Relaxed crystal structures

Ir8As23S (Pm), relaxed in r2SCAN:
{"group": "Pm", "cell": {"a": 8.486, "b": 8.494, "c": 8.556, "beta": 90.16}, "sites": [["Ir", "2c", 0, 0.2485, 0], ["Ir", "2c", 0.0022, 0.2511, 0.4948], ["Ir", "2c", 0.4988, 0.2506, 0.4974], ["Ir", "2c", 0.5014, 0.2496, 0.9972], ["As", "1a", 0.606, 0, 0.0969], ["As", "1a", 0.6064, 0, 0.4014], ["As", "1a", 0.8954, 0, 0.0969], ["As", "1a", 0.8976, 0, 0.4033], ["As", "1b", 0.1132, 0.5, 0.9317], ["As", "1b", 0.3882, 0.5, 0.5893], ["As", "1b", 0.3926, 0.5, 0.9031], ["As", "2c", 0.099, 0.1466, 0.748], ["As", "2c", 0.251, 0.1509, 0.3906], ["As", "2c", 0.2516, 0.1511, 0.1023], ["As", "2c", 0.4028, 0.1456, 0.7477], ["As", "2c", 0.5963, 0.3549, 0.2474], ["As", "2c", 0.7514, 0.3478, 0.8921], ["As", "2c", 0.7513, 0.3488, 0.6028], ["As", "2c", 0.9001, 0.3543, 0.2473], ["S", "1b", 0.1136, 0.5, 0.5725]]}

RuIr8As23 (Pm), relaxed in r2SCAN:
{"group": "Pm", "cell": {"a": 8.487, "b": 8.518, "c": 8.544, "beta": 90.22}, "sites": [["Ru", "1a", 0, 0, 0], ["Ir", "2c", 0.0931, 0.2515, 0.3861], ["Ir", "2c", 0.0927, 0.2513, 0.8847], ["Ir", "2c", 0.5925, 0.2501, 0.3876], ["Ir", "2c", 0.5953, 0.2507, 0.887], ["As", "1a", 0.6963, 0, 0.2896], ["As", "1a", 0.7172, 0, 0.9877], ["As", "1a", 0.9845, 0, 0.2846], ["As", "1b", 0.1985, 0.5, 0.4841], ["As", "1b", 0.1987, 0.5, 0.7861], ["As", "1b", 0.4887, 0.5, 0.4851], ["As", "1b", 0.4889, 0.5, 0.7889], ["As", "2c", 0.1923, 0.144, 0.6348], ["As", "2c", 0.3425, 0.1518, 0.2822], ["As", "2c", 0.3441, 0.1507, 0.9929], ["As", "2c", 0.4971, 0.1451, 0.6375], ["As", "2c", 0.6901, 0.3547, 0.1375], ["As", "2c", 0.8432, 0.348, 0.4915], ["As", "2c", 0.8437, 0.3487, 0.7802], ["As", "2c", 0.9929, 0.3532, 0.136]]}

MnIr8As23 (Pm), relaxed in r2SCAN:
{"group": "Pm", "cell": {"a": 8.494, "b": 8.518, "c": 8.548, "beta": 90.04}, "sites": [["Mn", "1a", 0, 0, 0], ["Ir", "2c", 0.0991, 0.2515, 0.6161], ["Ir", "2c", 0.0998, 0.2517, 0.1193], ["Ir", "2c", 0.5991, 0.2507, 0.1174], ["Ir", "2c", 0.5991, 0.2505, 0.6178], ["As", "1a", 0.7034, 0, 0.7152], ["As", "1a", 0.7117, 0, 0.0194], ["As", "1a", 0.9909, 0, 0.703], ["As", "1b", 0.2047, 0.5, 0.2185], ["As", "1b", 0.2054, 0.5, 0.52], ["As", "1b", 0.4947, 0.5, 0.2172], ["As", "1b", 0.4953, 0.5, 0.5198], ["As", "2c", 0.1979, 0.1448, 0.3671], ["As", "2c", 0.3467, 0.151, 0.0116], ["As", "2c", 0.3486, 0.1522, 0.7221], ["As", "2c", 0.5024, 0.1452, 0.367], ["As", "2c", 0.696, 0.3549, 0.8676], ["As", "2c", 0.8488, 0.3489, 0.5117], ["As", "2c", 0.8495, 0.348, 0.2226], ["As", "2c", 0.9994, 0.3523, 0.8684]]}

NbIr8As23 (Pm), no spin, relaxed in r2SCAN:
{"group": "Pm", "cell": {"a": 8.538, "b": 8.547, "c": 8.55, "beta": 89.47}, "sites": [["Nb", "1a", -0.0205, 0, 0.0059], ["Ir", "2c", 0.0951, 0.2539, 0.3906], ["Ir", "2c", 0.0912, 0.2432, 0.887], ["Ir", "2c", 0.5953, 0.2508, 0.385], ["Ir", "2c", 0.5888, 0.2526, 0.8852], ["As", "1a", 0.7036, 0, 0.2892], ["As", "1a", 0.6917, 0, 0.9737], ["As", "1a", 0.9906, 0, 0.3062], ["As", "1b", 0.2015, 0.5, 0.484], ["As", "1b", 0.1987, 0.5, 0.7834], ["As", "1b", 0.4905, 0.5, 0.4837], ["As", "1b", 0.486, 0.5, 0.7867], ["As", "2c", 0.1922, 0.1446, 0.6364], ["As", "2c", 0.3444, 0.1529, 0.2834], ["As", "2c", 0.3401, 0.1509, 0.9935], ["As", "2c", 0.4957, 0.1454, 0.6362], ["As", "2c", 0.6895, 0.3553, 0.1348], ["As", "2c", 0.8435, 0.3491, 0.4929], ["As", "2c", 0.8428, 0.3459, 0.7823], ["As", "2c", 0.9935, 0.3512, 0.137]]}

Ir8As23N (Pm), relaxed in r2SCAN:
{"group": "Pm", "cell": {"a": 8.452, "b": 8.403, "c": 8.499, "beta": 90.14}, "sites": [["Ir", "2c", 0, 0.25, 0], ["Ir", "2c", 0.0049, 0.252, 0.4999], ["Ir", "2c", 0.4958, 0.2549, 0.497], ["Ir", "2c", 0.4998, 0.2513, 0.0052], ["As", "1a", 0.5986, 0, 0.5916], ["As", "1a", 0.6016, 0, 0.8996], ["As", "1a", 0.8926, 0, 0.5937], ["As", "1a", 0.8931, 0, 0.8989], ["As", "1b", 0.1076, 0.5, 0.1028], ["As", "1b", 0.1368, 0.5, 0.4032], ["As", "1b", 0.3958, 0.5, 0.1253], ["As", "2c", 0.0981, 0.1458, 0.2499], ["As", "2c", 0.2504, 0.1534, 0.8962], ["As", "2c", 0.2512, 0.1531, 0.607], ["As", "2c", 0.4002, 0.146, 0.2512], ["As", "2c", 0.5955, 0.3554, 0.7506], ["As", "2c", 0.7504, 0.3502, 0.3952], ["As", "2c", 0.7513, 0.348, 0.1068], ["As", "2c", 0.9017, 0.3546, 0.7496], ["N", "1b", 0.3795, 0.5, 0.3833]]}

Ir8As23N (Pm), no spin, relaxed in r2SCAN:
{"group": "Pm", "cell": {"a": 8.452, "b": 8.403, "c": 8.498, "beta": 90.14}, "sites": [["Ir", "2c", 0, 0.25, 0], ["Ir", "2c", 0.0049, 0.252, 0.4999], ["Ir", "2c", 0.4958, 0.2549, 0.497], ["Ir", "2c", 0.4998, 0.2513, 0.0053], ["As", "1a", 0.5986, 0, 0.5916], ["As", "1a", 0.6016, 0, 0.8996], ["As", "1a", 0.8925, 0, 0.5937], ["As", "1a", 0.8931, 0, 0.8989], ["As", "1b", 0.1076, 0.5, 0.1028], ["As", "1b", 0.1368, 0.5, 0.4032], ["As", "1b", 0.3957, 0.5, 0.1252], ["As", "2c", 0.0981, 0.1458, 0.2499], ["As", "2c", 0.2504, 0.1534, 0.8962], ["As", "2c", 0.2512, 0.1531, 0.607], ["As", "2c", 0.4001, 0.146, 0.2512], ["As", "2c", 0.5956, 0.3554, 0.7506], ["As", "2c", 0.7504, 0.3501, 0.3952], ["As", "2c", 0.7513, 0.348, 0.1068], ["As", "2c", 0.9017, 0.3546, 0.7496], ["N", "1b", 0.3794, 0.5, 0.3832]]}

Ir8As23N (Pm), relaxed in HSE06:
{"group": "Pm", "cell": {"a": 8.413, "b": 8.36, "c": 8.46, "beta": 90.15}, "sites": [["Ir", "2c", 0, 0.2499, 0], ["Ir", "2c", 0.0051, 0.2521, 0.5], ["Ir", "2c", 0.4957, 0.2554, 0.4969], ["Ir", "2c", 0.4999, 0.2514, 0.0057], ["As", "1a", 0.5982, 0, 0.5928], ["As", "1a", 0.6012, 0, 0.8991], ["As", "1a", 0.8924, 0, 0.5947], ["As", "1a", 0.8929, 0, 0.8981], ["As", "1b", 0.1075, 0.5, 0.1034], ["As", "1b", 0.1371, 0.5, 0.4023], ["As", "1b", 0.3955, 0.5, 0.1288], ["As", "2c", 0.0987, 0.1459, 0.2499], ["As", "2c", 0.2513, 0.1522, 0.6073], ["As", "2c", 0.2505, 0.1527, 0.8965], ["As", "2c", 0.3995, 0.1458, 0.2511], ["As", "2c", 0.5965, 0.3553, 0.7512], ["As", "2c", 0.7514, 0.3486, 0.107], ["As", "2c", 0.7509, 0.3506, 0.3953], ["As", "2c", 0.9011, 0.3545, 0.7497], ["N", "1b", 0.378, 0.5, 0.3804]]}

Ir8As23P (Pm), relaxed in r2SCAN:
{"group": "Pm", "cell": {"a": 8.502, "b": 8.474, "c": 8.511, "beta": 90.1}, "sites": [["Ir", "2c", 0, 0.25, 0], ["Ir", "2c", 0.0004, 0.2503, 0.5], ["Ir", "2c", 0.4972, 0.2562, 0.4981], ["Ir", "2c", 0.4999, 0.2501, 0.0009], ["As", "1a", 0.6024, 0, 0.5959], ["As", "1a", 0.604, 0, 0.9008], ["As", "1a", 0.8932, 0, 0.5968], ["As", "1a", 0.8944, 0, 0.901], ["As", "1b", 0.1066, 0.5, 0.1], ["As", "1b", 0.1129, 0.5, 0.404], ["As", "1b", 0.3965, 0.5, 0.1058], ["As", "2c", 0.0974, 0.1453, 0.25], ["As", "2c", 0.2498, 0.1532, 0.605], ["As", "2c", 0.2499, 0.1526, 0.895], ["As", "2c", 0.4011, 0.146, 0.2501], ["As", "2c", 0.5972, 0.3554, 0.7504], ["As", "2c", 0.7503, 0.3477, 0.105], ["As", "2c", 0.7503, 0.3491, 0.3946], ["As", "2c", 0.9017, 0.3547, 0.7499], ["P", "1b", 0.397, 0.5, 0.4044]]}

Ir8SiAs23 (Pm), relaxed in r2SCAN:
{"group": "Pm", "cell": {"a": 8.494, "b": 8.495, "c": 8.518, "beta": 90.04}, "sites": [["Ir", "2c", 0, 0.2468, 0], ["Ir", "2c", 0.0011, 0.2504, 0.5001], ["Ir", "2c", 0.4998, 0.25, 0.0008], ["Ir", "2c", 0.5012, 0.25, 0.5008], ["Si", "1a", 0.9004, 0, 0.9046], ["As", "1a", 0.6086, 0, 0.6008], ["As", "1a", 0.6142, 0, 0.9032], ["As", "1a", 0.8984, 0, 0.6078], ["As", "1b", 0.1064, 0.5, 0.1024], ["As", "1b", 0.1066, 0.5, 0.4026], ["As", "1b", 0.3954, 0.5, 0.101], ["As", "1b", 0.3964, 0.5, 0.4027], ["As", "2c", 0.0989, 0.1447, 0.2506], ["As", "2c", 0.2499, 0.1499, 0.8953], ["As", "2c", 0.251, 0.1514, 0.6056], ["As", "2c", 0.4021, 0.145, 0.2506], ["As", "2c", 0.599, 0.3545, 0.751], ["As", "2c", 0.751, 0.3476, 0.105], ["As", "2c", 0.7512, 0.3483, 0.395], ["As", "2c", 0.9016, 0.3528, 0.7515]]}

TaIr8As23 (Pm), relaxed in r2SCAN:
{"group": "Pm", "cell": {"a": 8.538, "b": 8.55, "c": 8.549, "beta": 90.51}, "sites": [["Ta", "1a", 0, 0, 0], ["Ir", "2c", 0.1118, 0.2429, 0.118], ["Ir", "2c", 0.1161, 0.2539, 0.6146], ["Ir", "2c", 0.6098, 0.2526, 0.1199], ["Ir", "2c", 0.6162, 0.2508, 0.6201], ["As", "1a", 0.0125, 0, 0.7003], ["As", "1a", 0.7124, 0, 0.0312], ["As", "1a", 0.7245, 0, 0.7156], ["As", "1b", 0.2202, 0.5, 0.2223], ["As", "1b", 0.2225, 0.5, 0.5213], ["As", "1b", 0.5072, 0.5, 0.2185], ["As", "1b", 0.5116, 0.5, 0.5216], ["As", "2c", 0.0146, 0.3512, 0.8682], ["As", "2c", 0.213, 0.1446, 0.3687], ["As", "2c", 0.3609, 0.1509, 0.0117], ["As", "2c", 0.3654, 0.1529, 0.7218], ["As", "2c", 0.5165, 0.1454, 0.369], ["As", "2c", 0.7104, 0.3553, 0.8704], ["As", "2c", 0.8637, 0.3458, 0.2228], ["As", "2c", 0.8645, 0.3491, 0.5122]]}

Ir8As23Se (Pm), relaxed in r2SCAN:
{"group": "Pm", "cell": {"a": 8.505, "b": 8.534, "c": 8.553, "beta": 90.02}, "sites": [["Ir", "2c", 0, 0.2473, 0], ["Ir", "2c", 0.0002, 0.2484, 0.5059], ["Ir", "2c", 0.4996, 0.25, 0.0031], ["Ir", "2c", 0.5017, 0.2495, 0.5032], ["As", "1a", 0.605, 0, 0.9059], ["As", "1a", 0.6057, 0, 0.6014], ["As", "1a", 0.895, 0, 0.6009], ["As", "1a", 0.8953, 0, 0.9065], ["As", "1b", 0.1159, 0.5, 0.4442], ["As", "1b", 0.3946, 0.5, 0.4119], ["As", "1b", 0.3976, 0.5, 0.0981], ["As", "2c", 0.0985, 0.1454, 0.2541], ["As", "2c", 0.2508, 0.1506, 0.8969], ["As", "2c", 0.2516, 0.1507, 0.6082], ["As", "2c", 0.4027, 0.1453, 0.2535], ["As", "2c", 0.5964, 0.3551, 0.7531], ["As", "2c", 0.7508, 0.3476, 0.1084], ["As", "2c", 0.752, 0.3479, 0.3983], ["As", "2c", 0.9001, 0.3541, 0.7536], ["Se", "1b", 0.1102, 0.5, 0.0919]]}

Ir8SbAs23 (Pm), relaxed in r2SCAN:
{"group": "Pm", "cell": {"a": 8.524, "b": 8.585, "c": 8.544, "beta": 90.16}, "sites": [["Ir", "2c", 0, 0.25, 0], ["Ir", "2c", 0.0016, 0.2507, 0.5003], ["Ir", "2c", 0.4974, 0.257, 0.5033], ["Ir", "2c", 0.4999, 0.2511, 0.9985], ["Sb", "1a", 0.5991, 0, 0.3925], ["As", "1a", 0.6011, 0, 0.0914], ["As", "1a", 0.9061, 0, 0.1024], ["As", "1a", 0.9141, 0, 0.393], ["As", "1b", 0.0953, 0.5, 0.6067], ["As", "1b", 0.0959, 0.5, 0.8964], ["As", "1b", 0.398, 0.5, 0.6093], ["As", "1b", 0.4001, 0.5, 0.8977], ["As", "2c", 0.1048, 0.3487, 0.2501], ["As", "2c", 0.2499, 0.1448, 0.9027], ["As", "2c", 0.2502, 0.1457, 0.5992], ["As", "2c", 0.3952, 0.3492, 0.2499], ["As", "2c", 0.6044, 0.1543, 0.7496], ["As", "2c", 0.7498, 0.3554, 0.098], ["As", "2c", 0.75, 0.3561, 0.4034], ["As", "2c", 0.8955, 0.152, 0.7493]]}
